Relaxed surfaces of Ti2CN (R-3m)

Miller indices refer to the conventional cell with roughly a = 3.0 Å, c = 14.8 Å. A slab's termination, or an adsorbate's site, needn't be the most stable one. Unless it was free, the lattice is the bulk crystal's, which may come from another functional.

A (10-14) slab (7 C, 7 N and 14 Ti atoms), relaxed in PBEsol:
28
Lattice="3.0017 0 0 0 6.013 0 0 0 27.4526" pbc="T T F"
N 1.501 1.508 7.345
C 1.501 4.501 7.311
Ti 0 0.006 7.44
Ti 0 3.005 7.473
Ti 1.501 1.488 9.502
N 0 3.006 9.451
Ti 1.501 4.522 9.503
C 0 6.01 9.463
Ti 0 0.001 11.59
C 1.501 1.498 11.613
Ti 0 2.994 11.597
N 1.501 4.504 11.609
Ti 1.501 1.498 13.719
C 0 2.997 13.726
Ti 1.501 4.496 13.734
N 0 6.003 13.726
N 1.501 1.49 15.843
C 1.501 4.496 15.84
Ti 0 3 15.856
Ti 0 5.993 15.863
Ti 1.501 1.472 17.949
N 0 2.987 18.002
Ti 1.501 4.506 17.95
C 0 5.997 17.99
Ti 0 2.989 19.98
Ti 0 5.988 20.013
C 1.501 1.492 20.141
N 1.501 4.486 20.107
